Relaxed crystal structures

CuGe12Si16P3 (P1), relaxed in r2SCAN:
{"group": "P1", "cell": {"a": 6.719, "b": 10.271, "c": 10.274, "alpha": 81.73, "beta": 83.77, "gamma": 70.95}, "sites": [["Cu", "1a", 0.0025, 0.0008, -0.0011], ["Ge", "1a", 0.3537, 0.8012, 0.3449], ["Ge", "1a", 0.3541, 0.6704, 0.7226], ["Ge", "1a", 0.3643, 0.2878, 0.852], ["Ge", "1a", 0.486, 0.1821, 0.4218], ["Ge", "1a", 0.4929, 0.5605, 0.2978], ["Ge", "1a", 0.4986, 0.0463, 0.8004], ["Ge", "1a", 0.8581, 0.6127, 0.9139], ["Ge", "1a", 0.8601, 0.3513, 0.6588], ["Ge", "1a", 0.8801, 0.9806, 0.8011], ["Ge", "1a", 0.9755, 0.3707, 0.8706], ["Ge", "1a", 0.9828, 0.1142, 0.605], ["Ge", "1a", 0.9866, 0.5002, 0.486], ["Si", "1a", 0.3584, 0.0408, 0.5968], ["Si", "1a", 0.359, 0.5483, 0.0939], ["Si", "1a", 0.3618, 0.168, 0.2119], ["Si", "1a", 0.3629, 0.4191, 0.4711], ["Si", "1a", 0.4845, 0.4311, 0.6757], ["Si", "1a", 0.4899, 0.8114, 0.5496], ["Si", "1a", 0.5006, 0.312, 0.0503], ["Si", "1a", 0.5027, 0.9304, 0.1684], ["Si", "1a", 0.861, 0.7349, 0.5354], ["Si", "1a", 0.8641, 0.1051, 0.3976], ["Si", "1a", 0.8716, 0.8633, 0.153], ["Si", "1a", 0.8713, 0.4782, 0.2801], ["Si", "1a", 0.9752, 0.8718, 0.36], ["Si", "1a", 0.9745, 0.7547, 0.7368], ["Si", "1a", 0.9838, 0.6295, 0.1183], ["Si", "1a", 0.9862, 0.2481, 0.2291], ["P", "1a", 0.3529, 0.9194, 0.9779], ["P", "1a", 0.4792, 0.6939, 0.9305], ["P", "1a", 0.8644, 0.2235, 0.0376]]}

WCuGe24Si32P6 (P1), relaxed in r2SCAN:
{"group": "P1", "cell": {"a": 10.361, "b": 11.647, "c": 12.878, "alpha": 113.74, "beta": 83.88, "gamma": 75.14}, "sites": [["W", "1a", 0.9811, 0.4995, 0.4975], ["Cu", "1a", 0.9979, 0.0003, 0.0006], ["Ge", "1a", 0.1995, 0.4059, 0.751], ["Ge", "1a", 0.3272, 0.1519, 0.8733], ["Ge", "1a", 0.7094, 0.9077, 0.7563], ["Ge", "1a", 0.8176, 0.1225, 0.5452], ["Ge", "1a", 0.4385, 0.3789, 0.6734], ["Ge", "1a", 0.9472, 0.8732, 0.675], ["Ge", "1a", 0.3888, 0.2768, 0.1905], ["Ge", "1a", 0.648, 0.2766, 0.9349], ["Ge", "1a", 0.0253, 0.5322, 0.3219], ["Ge", "1a", 0.6299, 0.237, 0.1078], ["Ge", "1a", 0.8854, 0.2436, 0.8512], ["Ge", "1a", 0.4988, 0.5011, 0.9877], ["Ge", "1a", 0.201, 0.9028, 0.2496], ["Ge", "1a", 0.3385, 0.6508, 0.375], ["Ge", "1a", 0.7123, 0.3998, 0.2515], ["Ge", "1a", 0.8151, 0.6228, 0.0471], ["Ge", "1a", 0.4396, 0.8776, 0.1752], ["Ge", "1a", 0.9538, 0.3679, 0.1707], ["Ge", "1a", 0.3913, 0.7774, 0.6883], ["Ge", "1a", 0.6485, 0.7771, 0.4355], ["Ge", "1a", 0.0218, 0.0269, 0.83], ["Ge", "1a", 0.6278, 0.7472, 0.613], ["Ge", "1a", 0.8832, 0.7518, 0.3545], ["Ge", "1a", 0.4994, 0.0014, 0.4863], ["Si", "1a", 0.9615, 0.9019, 0.5003], ["Si", "1a", 0.4526, 0.4095, 0.4985], ["Si", "1a", 0.8349, 0.1557, 0.3698], ["Si", "1a", 0.5802, 0.1568, 0.6264], ["Si", "1a", 0.5641, 0.1237, 0.7968], ["Si", "1a", 0.187, 0.3765, 0.9264], ["Si", "1a", 0.6854, 0.3726, 0.4264], ["Si", "1a", 0.061, 0.6307, 0.8045], ["Si", "1a", 0.2656, 0.5304, 0.0653], ["Si", "1a", 0.8938, 0.2852, 0.6843], ["Si", "1a", 0.137, 0.7891, 0.9412], ["Si", "1a", 0.5185, 0.5348, 0.8162], ["Si", "1a", 0.1283, 0.7434, 0.1023], ["Si", "1a", 0.254, 0.4971, 0.2329], ["Si", "1a", 0.37, 0.7476, 0.863], ["Si", "1a", 0.7483, 0.5021, 0.7381], ["Si", "1a", 0.9587, 0.4009, 0.9973], ["Si", "1a", 0.4511, 0.9057, -0.0003], ["Si", "1a", 0.8281, 0.6595, 0.8755], ["Si", "1a", 0.5812, 0.6558, 0.1269], ["Si", "1a", 0.5714, 0.6203, 0.2939], ["Si", "1a", 0.1905, 0.8737, 0.4254], ["Si", "1a", 0.6863, 0.8816, 0.9323], ["Si", "1a", 0.0697, 0.1289, 0.2977], ["Si", "1a", 0.2654, 0.0304, 0.5649], ["Si", "1a", 0.8965, 0.7838, 0.1823], ["Si", "1a", 0.1433, 0.2835, 0.4419], ["Si", "1a", 0.5229, 0.034, 0.314], ["Si", "1a", 0.1258, 0.2455, 0.6077], ["Si", "1a", 0.2454, 0.9952, 0.732], ["Si", "1a", 0.3744, 0.248, 0.3645], ["Si", "1a", 0.7524, 0.0011, 0.2318], ["P", "1a", 0.0822, 0.144, 0.1228], ["P", "1a", 0.3061, 0.1203, 0.0505], ["P", "1a", 0.7532, 0.525, 0.5684], ["P", "1a", 0.0478, 0.6472, 0.6341], ["P", "1a", 0.3175, 0.6209, 0.547], ["P", "1a", 0.7766, 0.024, 0.063]]}

RuCuGe24Si32P6 (P1), relaxed in r2SCAN:
{"group": "P1", "cell": {"a": 10.351, "b": 11.63, "c": 12.833, "alpha": 113.72, "beta": 83.66, "gamma": 74.79}, "sites": [["Ru", "1a", 0.9819, 0.5199, 0.5187], ["Cu", "1a", 0.9976, 0.0014, 0.0016], ["Ge", "1a", 0.1999, 0.4049, 0.7522], ["Ge", "1a", 0.3324, 0.1517, 0.8733], ["Ge", "1a", 0.7172, 0.8984, 0.7508], ["Ge", "1a", 0.8167, 0.1231, 0.5454], ["Ge", "1a", 0.4385, 0.378, 0.6756], ["Ge", "1a", 0.957, 0.8694, 0.6708], ["Ge", "1a", 0.3887, 0.2768, 0.1904], ["Ge", "1a", 0.6488, 0.2748, 0.9342], ["Ge", "1a", 0.0227, 0.5259, 0.3348], ["Ge", "1a", 0.6297, 0.2354, 0.1072], ["Ge", "1a", 0.886, 0.2446, 0.8528], ["Ge", "1a", 0.4976, 0.5007, 0.988], ["Ge", "1a", 0.1981, 0.909, 0.251], ["Ge", "1a", 0.3343, 0.6523, 0.3736], ["Ge", "1a", 0.7104, 0.3987, 0.251], ["Ge", "1a", 0.8177, 0.6219, 0.0429], ["Ge", "1a", 0.4384, 0.8786, 0.1749], ["Ge", "1a", 0.9516, 0.3708, 0.1757], ["Ge", "1a", 0.3927, 0.7824, 0.693], ["Ge", "1a", 0.6479, 0.7764, 0.4346], ["Ge", "1a", 0.0234, 0.0272, 0.8306], ["Ge", "1a", 0.6328, 0.7384, 0.608], ["Ge", "1a", 0.8854, 0.7457, 0.3553], ["Ge", "1a", 0.4988, 0.0018, 0.4865], ["Si", "1a", 0.961, 0.9019, 0.4984], ["Si", "1a", 0.4472, 0.4065, 0.5], ["Si", "1a", 0.8297, 0.1566, 0.3701], ["Si", "1a", 0.5812, 0.1552, 0.6262], ["Si", "1a", 0.5704, 0.1185, 0.794], ["Si", "1a", 0.1883, 0.377, 0.9282], ["Si", "1a", 0.6787, 0.3744, 0.4273], ["Si", "1a", 0.0707, 0.6296, 0.7977], ["Si", "1a", 0.2624, 0.5332, 0.069], ["Si", "1a", 0.8936, 0.2849, 0.6849], ["Si", "1a", 0.1375, 0.79, 0.9417], ["Si", "1a", 0.5202, 0.5346, 0.8152], ["Si", "1a", 0.1259, 0.747, 0.1047], ["Si", "1a", 0.2477, 0.497, 0.2367], ["Si", "1a", 0.3706, 0.7489, 0.8656], ["Si", "1a", 0.7506, 0.5007, 0.7316], ["Si", "1a", 0.9601, 0.401, 0.9997], ["Si", "1a", 0.4528, 0.9067, -0.0004], ["Si", "1a", 0.8342, 0.6565, 0.8674], ["Si", "1a", 0.5816, 0.6555, 0.1252], ["Si", "1a", 0.5704, 0.6199, 0.2934], ["Si", "1a", 0.189, 0.8767, 0.425], ["Si", "1a", 0.6885, 0.8793, 0.9304], ["Si", "1a", 0.0623, 0.1378, 0.3028], ["Si", "1a", 0.264, 0.0332, 0.5638], ["Si", "1a", 0.8949, 0.7822, 0.1836], ["Si", "1a", 0.1263, 0.3037, 0.4467], ["Si", "1a", 0.517, 0.0368, 0.3154], ["Si", "1a", 0.1238, 0.2498, 0.606], ["Si", "1a", 0.246, 0.9999, 0.7328], ["Si", "1a", 0.3633, 0.2517, 0.3664], ["Si", "1a", 0.7487, 0.001, 0.2329], ["P", "1a", 0.0782, 0.1462, 0.1259], ["P", "1a", 0.3055, 0.1212, 0.0509], ["P", "1a", 0.7647, 0.5157, 0.5574], ["P", "1a", 0.0949, 0.6436, 0.6207], ["P", "1a", 0.3171, 0.6251, 0.5514], ["P", "1a", 0.7771, 0.0217, 0.0624]]}

RuCuGe24Si32P6 (P1), relaxed in r2SCANh:
{"group": "P1", "cell": {"a": 10.345, "b": 11.602, "c": 12.789, "alpha": 113.72, "beta": 83.75, "gamma": 74.79}, "sites": [["Ru", "1a", 0.9817, 0.5213, 0.5208], ["Cu", "1a", 0.9968, 0.0018, 0.0023], ["Ge", "1a", 0.2009, 0.4043, 0.7528], ["Ge", "1a", 0.3344, 0.1514, 0.8729], ["Ge", "1a", 0.7182, 0.8981, 0.7508], ["Ge", "1a", 0.8165, 0.123, 0.5456], ["Ge", "1a", 0.4387, 0.3776, 0.6759], ["Ge", "1a", 0.9578, 0.8698, 0.6702], ["Ge", "1a", 0.3886, 0.2758, 0.1899], ["Ge", "1a", 0.649, 0.2747, 0.9346], ["Ge", "1a", 0.0214, 0.5274, 0.3362], ["Ge", "1a", 0.629, 0.2354, 0.1077], ["Ge", "1a", 0.8859, 0.2445, 0.854], ["Ge", "1a", 0.4979, 0.5004, 0.9883], ["Ge", "1a", 0.1988, 0.9094, 0.2506], ["Ge", "1a", 0.3342, 0.6528, 0.3733], ["Ge", "1a", 0.7093, 0.3991, 0.251], ["Ge", "1a", 0.8187, 0.6208, 0.0424], ["Ge", "1a", 0.4389, 0.8786, 0.1741], ["Ge", "1a", 0.9501, 0.3709, 0.1779], ["Ge", "1a", 0.393, 0.7829, 0.6933], ["Ge", "1a", 0.6479, 0.7766, 0.4345], ["Ge", "1a", 0.0242, 0.0268, 0.8306], ["Ge", "1a", 0.633, 0.7384, 0.6079], ["Ge", "1a", 0.8849, 0.7462, 0.3556], ["Ge", "1a", 0.4991, 0.0018, 0.4869], ["Si", "1a", 0.9615, 0.9023, 0.4979], ["Si", "1a", 0.4479, 0.4058, 0.4999], ["Si", "1a", 0.8306, 0.1558, 0.3703], ["Si", "1a", 0.5816, 0.1553, 0.6266], ["Si", "1a", 0.5707, 0.1184, 0.794], ["Si", "1a", 0.1892, 0.3764, 0.9287], ["Si", "1a", 0.6789, 0.3732, 0.4265], ["Si", "1a", 0.072, 0.6283, 0.7968], ["Si", "1a", 0.2622, 0.5334, 0.0698], ["Si", "1a", 0.8939, 0.2843, 0.6855], ["Si", "1a", 0.1376, 0.7899, 0.9412], ["Si", "1a", 0.5201, 0.5351, 0.8153], ["Si", "1a", 0.126, 0.7472, 0.1047], ["Si", "1a", 0.2474, 0.4964, 0.2377], ["Si", "1a", 0.3706, 0.7492, 0.8659], ["Si", "1a", 0.751, 0.5, 0.7315], ["Si", "1a", 0.9613, 0.4004, 1.0008], ["Si", "1a", 0.4541, 0.9067, -0.0011], ["Si", "1a", 0.8356, 0.6558, 0.8668], ["Si", "1a", 0.5823, 0.6558, 0.1246], ["Si", "1a", 0.57, 0.6202, 0.2933], ["Si", "1a", 0.1888, 0.8769, 0.4247], ["Si", "1a", 0.6891, 0.8782, 0.9304], ["Si", "1a", 0.0613, 0.1384, 0.3045], ["Si", "1a", 0.2646, 0.0331, 0.5636], ["Si", "1a", 0.8951, 0.7818, 0.1832], ["Si", "1a", 0.1258, 0.3045, 0.4481], ["Si", "1a", 0.5168, 0.0367, 0.3158], ["Si", "1a", 0.1238, 0.2499, 0.6072], ["Si", "1a", 0.2466, 1.0004, 0.7331], ["Si", "1a", 0.3629, 0.2516, 0.3664], ["Si", "1a", 0.7483, 0.0008, 0.2331], ["P", "1a", 0.0765, 0.1481, 0.1286], ["P", "1a", 0.3055, 0.1206, 0.0501], ["P", "1a", 0.7644, 0.515, 0.5564], ["P", "1a", 0.0989, 0.6439, 0.6188], ["P", "1a", 0.3186, 0.6252, 0.5508], ["P", "1a", 0.7759, 0.0218, 0.0628]]}

MoCuGe24Si32P6 (P1), relaxed in r2SCAN:
{"group": "P1", "cell": {"a": 10.36, "b": 11.644, "c": 12.875, "alpha": 113.75, "beta": 83.88, "gamma": 75.13}, "sites": [["Mo", "1a", 0.9805, 0.4993, 0.498], ["Cu", "1a", 0.9981, 0.0004, 0.0006], ["Ge", "1a", 0.1994, 0.406, 0.7511], ["Ge", "1a", 0.3275, 0.1518, 0.8732], ["Ge", "1a", 0.7103, 0.9069, 0.7558], ["Ge", "1a", 0.8177, 0.1225, 0.5452], ["Ge", "1a", 0.4384, 0.3789, 0.6737], ["Ge", "1a", 0.9485, 0.8719, 0.6744], ["Ge", "1a", 0.3891, 0.2767, 0.1904], ["Ge", "1a", 0.6482, 0.2766, 0.935], ["Ge", "1a", 0.0261, 0.5318, 0.3223], ["Ge", "1a", 0.6302, 0.237, 0.1078], ["Ge", "1a", 0.8854, 0.2437, 0.8512], ["Ge", "1a", 0.4987, 0.5011, 0.9879], ["Ge", "1a", 0.2009, 0.903, 0.2495], ["Ge", "1a", 0.3382, 0.651, 0.375], ["Ge", "1a", 0.7125, 0.3999, 0.2518], ["Ge", "1a", 0.8154, 0.6228, 0.0469], ["Ge", "1a", 0.4397, 0.8776, 0.1752], ["Ge", "1a", 0.9539, 0.3685, 0.1712], ["Ge", "1a", 0.3908, 0.778, 0.6888], ["Ge", "1a", 0.6489, 0.777, 0.4355], ["Ge", "1a", 0.0216, 0.0268, 0.8299], ["Ge", "1a", 0.6274, 0.7469, 0.613], ["Ge", "1a", 0.8838, 0.7512, 0.3545], ["Ge", "1a", 0.4995, 0.0013, 0.4864], ["Si", "1a", 0.9616, 0.9019, 0.5003], ["Si", "1a", 0.4522, 0.4094, 0.4987], ["Si", "1a", 0.8346, 0.1561, 0.37], ["Si", "1a", 0.5803, 0.1568, 0.6265], ["Si", "1a", 0.5647, 0.1232, 0.7968], ["Si", "1a", 0.1871, 0.3765, 0.9264], ["Si", "1a", 0.685, 0.3734, 0.4272], ["Si", "1a", 0.0616, 0.6307, 0.8033], ["Si", "1a", 0.2655, 0.5305, 0.0654], ["Si", "1a", 0.8939, 0.2853, 0.6843], ["Si", "1a", 0.1369, 0.7891, 0.9411], ["Si", "1a", 0.5184, 0.5348, 0.8164], ["Si", "1a", 0.1283, 0.7434, 0.1023], ["Si", "1a", 0.254, 0.497, 0.2328], ["Si", "1a", 0.37, 0.7476, 0.8632], ["Si", "1a", 0.748, 0.5023, 0.738], ["Si", "1a", 0.9588, 0.4008, 0.9974], ["Si", "1a", 0.4513, 0.9057, -0.0003], ["Si", "1a", 0.8286, 0.6593, 0.875], ["Si", "1a", 0.5814, 0.6557, 0.1268], ["Si", "1a", 0.5714, 0.6203, 0.2941], ["Si", "1a", 0.1904, 0.8739, 0.4254], ["Si", "1a", 0.6865, 0.8815, 0.9321], ["Si", "1a", 0.0696, 0.1294, 0.2981], ["Si", "1a", 0.2653, 0.0306, 0.5649], ["Si", "1a", 0.8965, 0.7838, 0.1825], ["Si", "1a", 0.1439, 0.2836, 0.4416], ["Si", "1a", 0.523, 0.0339, 0.314], ["Si", "1a", 0.1259, 0.2457, 0.6073], ["Si", "1a", 0.245, 0.9956, 0.7322], ["Si", "1a", 0.3745, 0.2478, 0.3644], ["Si", "1a", 0.7525, 0.0011, 0.2319], ["P", "1a", 0.0822, 0.1443, 0.123], ["P", "1a", 0.3062, 0.1203, 0.0505], ["P", "1a", 0.7514, 0.5258, 0.5695], ["P", "1a", 0.0511, 0.6455, 0.6318], ["P", "1a", 0.3167, 0.6212, 0.5475], ["P", "1a", 0.7769, 0.0238, 0.063]]}

TaCuGe24Si32P6 (P1), relaxed in r2SCAN:
{"group": "P1", "cell": {"a": 10.354, "b": 11.649, "c": 12.9, "alpha": 113.64, "beta": 83.96, "gamma": 75.25}, "sites": [["Ta", "1a", 0.9917, 0.4973, 0.4945], ["Cu", "1a", 0.9979, 0.0008, 0.0009], ["Ge", "1a", 0.1999, 0.4074, 0.7516], ["Ge", "1a", 0.3268, 0.1517, 0.8731], ["Ge", "1a", 0.7069, 0.9091, 0.7574], ["Ge", "1a", 0.8179, 0.1225, 0.5451], ["Ge", "1a", 0.4391, 0.3791, 0.673], ["Ge", "1a", 0.9438, 0.878, 0.6784], ["Ge", "1a", 0.389, 0.2765, 0.1903], ["Ge", "1a", 0.6476, 0.2767, 0.9347], ["Ge", "1a", 0.0221, 0.5364, 0.3165], ["Ge", "1a", 0.6298, 0.2375, 0.1077], ["Ge", "1a", 0.8844, 0.2449, 0.8509], ["Ge", "1a", 0.4991, 0.5009, 0.9873], ["Ge", "1a", 0.2023, 0.9002, 0.2492], ["Ge", "1a", 0.3393, 0.6507, 0.3748], ["Ge", "1a", 0.7124, 0.3999, 0.2515], ["Ge", "1a", 0.8146, 0.6226, 0.0479], ["Ge", "1a", 0.4403, 0.8767, 0.1748], ["Ge", "1a", 0.9535, 0.3672, 0.1687], ["Ge", "1a", 0.3899, 0.7762, 0.6879], ["Ge", "1a", 0.6471, 0.7774, 0.4364], ["Ge", "1a", 0.021, 0.0296, 0.8315], ["Ge", "1a", 0.6268, 0.7466, 0.6139], ["Ge", "1a", 0.8801, 0.7564, 0.3556], ["Ge", "1a", 0.499, 0.0016, 0.4865], ["Si", "1a", 0.9619, 0.9024, 0.5014], ["Si", "1a", 0.4555, 0.4089, 0.4978], ["Si", "1a", 0.8363, 0.1552, 0.3696], ["Si", "1a", 0.5801, 0.157, 0.6263], ["Si", "1a", 0.5631, 0.1243, 0.7968], ["Si", "1a", 0.1871, 0.3759, 0.926], ["Si", "1a", 0.6881, 0.372, 0.4261], ["Si", "1a", 0.0594, 0.6333, 0.8098], ["Si", "1a", 0.2664, 0.5289, 0.0647], ["Si", "1a", 0.8929, 0.2861, 0.684], ["Si", "1a", 0.1373, 0.7905, 0.944], ["Si", "1a", 0.5187, 0.5351, 0.8162], ["Si", "1a", 0.1293, 0.7418, 0.103], ["Si", "1a", 0.2543, 0.4972, 0.2327], ["Si", "1a", 0.3697, 0.7474, 0.8632], ["Si", "1a", 0.7479, 0.5034, 0.7379], ["Si", "1a", 0.9586, 0.4008, 0.9961], ["Si", "1a", 0.4512, 0.9054, -0.0002], ["Si", "1a", 0.8268, 0.6603, 0.8773], ["Si", "1a", 0.5813, 0.6553, 0.1269], ["Si", "1a", 0.5716, 0.6199, 0.2937], ["Si", "1a", 0.1909, 0.8735, 0.426], ["Si", "1a", 0.686, 0.8821, 0.9328], ["Si", "1a", 0.0715, 0.125, 0.296], ["Si", "1a", 0.2652, 0.0304, 0.5659], ["Si", "1a", 0.8965, 0.7842, 0.1818], ["Si", "1a", 0.151, 0.2717, 0.4396], ["Si", "1a", 0.5251, 0.0323, 0.3131], ["Si", "1a", 0.1258, 0.2457, 0.6101], ["Si", "1a", 0.2452, 0.9943, 0.7322], ["Si", "1a", 0.3787, 0.246, 0.3636], ["Si", "1a", 0.7537, 0.001, 0.2312], ["P", "1a", 0.0833, 0.1438, 0.1227], ["P", "1a", 0.3065, 0.12, 0.0504], ["P", "1a", 0.7572, 0.5243, 0.567], ["P", "1a", 0.0405, 0.6556, 0.6446], ["P", "1a", 0.3188, 0.6184, 0.5448], ["P", "1a", 0.7764, 0.0247, 0.063]]}

PtCuGe24Si32P6 (P1), relaxed in r2SCAN:
{"group": "P1", "cell": {"a": 10.31, "b": 11.626, "c": 12.872, "alpha": 113.47, "beta": 83.54, "gamma": 75.14}, "sites": [["Pt", "1a", 0.9935, 0.509, 0.5065], ["Cu", "1a", 0.9991, 0.0011, -0.0002], ["Ge", "1a", 0.1989, 0.4058, 0.7499], ["Ge", "1a", 0.3302, 0.1512, 0.873], ["Ge", "1a", 0.7142, 0.8998, 0.7518], ["Ge", "1a", 0.8178, 0.1221, 0.5441], ["Ge", "1a", 0.4392, 0.378, 0.6755], ["Ge", "1a", 0.9547, 0.8737, 0.6741], ["Ge", "1a", 0.39, 0.2765, 0.19], ["Ge", "1a", 0.649, 0.2761, 0.934], ["Ge", "1a", 0.0249, 0.5209, 0.3228], ["Ge", "1a", 0.6313, 0.2363, 0.107], ["Ge", "1a", 0.8853, 0.2466, 0.8497], ["Ge", "1a", 0.499, 0.5008, 0.9868], ["Ge", "1a", 0.1993, 0.9049, 0.2504], ["Ge", "1a", 0.3303, 0.6516, 0.3751], ["Ge", "1a", 0.7114, 0.3994, 0.252], ["Ge", "1a", 0.8174, 0.6236, 0.0449], ["Ge", "1a", 0.4393, 0.8779, 0.1754], ["Ge", "1a", 0.9523, 0.3686, 0.1688], ["Ge", "1a", 0.3877, 0.7813, 0.6932], ["Ge", "1a", 0.6483, 0.7754, 0.4358], ["Ge", "1a", 0.0201, 0.0315, 0.8312], ["Ge", "1a", 0.6288, 0.7393, 0.6102], ["Ge", "1a", 0.8862, 0.7437, 0.354], ["Ge", "1a", 0.5, 0.0005, 0.4862], ["Si", "1a", 0.9604, 0.9003, 0.4985], ["Si", "1a", 0.4493, 0.4072, 0.5005], ["Si", "1a", 0.831, 0.1583, 0.3702], ["Si", "1a", 0.581, 0.1553, 0.6261], ["Si", "1a", 0.5694, 0.1196, 0.7952], ["Si", "1a", 0.1884, 0.376, 0.9254], ["Si", "1a", 0.6841, 0.3798, 0.4312], ["Si", "1a", 0.0702, 0.6336, 0.803], ["Si", "1a", 0.265, 0.5302, 0.0653], ["Si", "1a", 0.894, 0.2857, 0.6817], ["Si", "1a", 0.1375, 0.791, 0.9453], ["Si", "1a", 0.5207, 0.5349, 0.8152], ["Si", "1a", 0.1278, 0.7441, 0.1052], ["Si", "1a", 0.2498, 0.495, 0.232], ["Si", "1a", 0.3701, 0.7484, 0.8661], ["Si", "1a", 0.75, 0.5028, 0.7325], ["Si", "1a", 0.9588, 0.401, 0.9959], ["Si", "1a", 0.4523, 0.9063, 0.0002], ["Si", "1a", 0.8327, 0.6584, 0.87], ["Si", "1a", 0.581, 0.6552, 0.1263], ["Si", "1a", 0.5689, 0.6199, 0.2954], ["Si", "1a", 0.1888, 0.8766, 0.4261], ["Si", "1a", 0.6883, 0.8808, 0.9313], ["Si", "1a", 0.0677, 0.1318, 0.2988], ["Si", "1a", 0.2642, 0.033, 0.5645], ["Si", "1a", 0.8955, 0.7836, 0.1846], ["Si", "1a", 0.1362, 0.2913, 0.4384], ["Si", "1a", 0.5215, 0.0343, 0.3143], ["Si", "1a", 0.1257, 0.2484, 0.6026], ["Si", "1a", 0.2444, 0.999, 0.7328], ["Si", "1a", 0.3703, 0.2478, 0.3643], ["Si", "1a", 0.7519, 0.0012, 0.232], ["P", "1a", 0.0808, 0.1451, 0.1229], ["P", "1a", 0.3063, 0.1209, 0.0509], ["P", "1a", 0.7695, 0.5235, 0.5632], ["P", "1a", 0.0829, 0.6498, 0.629], ["P", "1a", 0.3084, 0.624, 0.5539], ["P", "1a", 0.7778, 0.0232, 0.0623]]}

PdCuGe24Si32P6 (P1), relaxed in r2SCAN:
{"group": "P1", "cell": {"a": 10.311, "b": 11.625, "c": 12.87, "alpha": 113.44, "beta": 83.55, "gamma": 75.13}, "sites": [["Pd", "1a", 0.9944, 0.5068, 0.5062], ["Cu", "1a", 0.999, 0.001, -0.0004], ["Ge", "1a", 0.1986, 0.4062, 0.7498], ["Ge", "1a", 0.3301, 0.1512, 0.8728], ["Ge", "1a", 0.7142, 0.8996, 0.7517], ["Ge", "1a", 0.8177, 0.1221, 0.544], ["Ge", "1a", 0.4391, 0.3781, 0.6755], ["Ge", "1a", 0.9548, 0.8738, 0.6742], ["Ge", "1a", 0.3902, 0.2765, 0.1896], ["Ge", "1a", 0.649, 0.2761, 0.9339], ["Ge", "1a", 0.0255, 0.52, 0.3233], ["Ge", "1a", 0.6314, 0.2363, 0.1069], ["Ge", "1a", 0.8851, 0.247, 0.8497], ["Ge", "1a", 0.4989, 0.5008, 0.9869], ["Ge", "1a", 0.1992, 0.9046, 0.2501], ["Ge", "1a", 0.3299, 0.6519, 0.3749], ["Ge", "1a", 0.7114, 0.3994, 0.252], ["Ge", "1a", 0.8174, 0.6236, 0.0449], ["Ge", "1a", 0.4392, 0.8779, 0.1754], ["Ge", "1a", 0.9525, 0.3688, 0.169], ["Ge", "1a", 0.387, 0.782, 0.6934], ["Ge", "1a", 0.6481, 0.7754, 0.4358], ["Ge", "1a", 0.0196, 0.0319, 0.8311], ["Ge", "1a", 0.6279, 0.7395, 0.6104], ["Ge", "1a", 0.8866, 0.743, 0.3541], ["Ge", "1a", 0.4998, 0.0006, 0.4862], ["Si", "1a", 0.9602, 0.9003, 0.4984], ["Si", "1a", 0.4488, 0.407, 0.5004], ["Si", "1a", 0.8307, 0.1585, 0.3702], ["Si", "1a", 0.5809, 0.1553, 0.626], ["Si", "1a", 0.5694, 0.1196, 0.7951], ["Si", "1a", 0.1882, 0.376, 0.9252], ["Si", "1a", 0.6834, 0.3801, 0.4314], ["Si", "1a", 0.0703, 0.6342, 0.8029], ["Si", "1a", 0.2651, 0.5299, 0.0651], ["Si", "1a", 0.8938, 0.286, 0.6816], ["Si", "1a", 0.1372, 0.7911, 0.9456], ["Si", "1a", 0.5204, 0.5351, 0.8154], ["Si", "1a", 0.1278, 0.7437, 0.1052], ["Si", "1a", 0.2494, 0.4951, 0.2319], ["Si", "1a", 0.3698, 0.7486, 0.8662], ["Si", "1a", 0.7492, 0.5031, 0.7325], ["Si", "1a", 0.9587, 0.4011, 0.996], ["Si", "1a", 0.4522, 0.9064, 0.0001], ["Si", "1a", 0.8326, 0.6584, 0.8699], ["Si", "1a", 0.5808, 0.6552, 0.1262], ["Si", "1a", 0.5687, 0.62, 0.2955], ["Si", "1a", 0.1885, 0.8769, 0.4261], ["Si", "1a", 0.6882, 0.8808, 0.9312], ["Si", "1a", 0.0675, 0.1311, 0.2981], ["Si", "1a", 0.2638, 0.0336, 0.5645], ["Si", "1a", 0.8956, 0.7833, 0.1849], ["Si", "1a", 0.1378, 0.289, 0.4364], ["Si", "1a", 0.522, 0.0339, 0.3141], ["Si", "1a", 0.1253, 0.2491, 0.6022], ["Si", "1a", 0.2438, 0.9994, 0.7328], ["Si", "1a", 0.371, 0.2473, 0.3637], ["Si", "1a", 0.7522, 0.0009, 0.2318], ["P", "1a", 0.0808, 0.145, 0.1225], ["P", "1a", 0.3062, 0.121, 0.0508], ["P", "1a", 0.767, 0.524, 0.5638], ["P", "1a", 0.0848, 0.6508, 0.6291], ["P", "1a", 0.308, 0.6243, 0.5542], ["P", "1a", 0.7777, 0.0231, 0.0622]]}
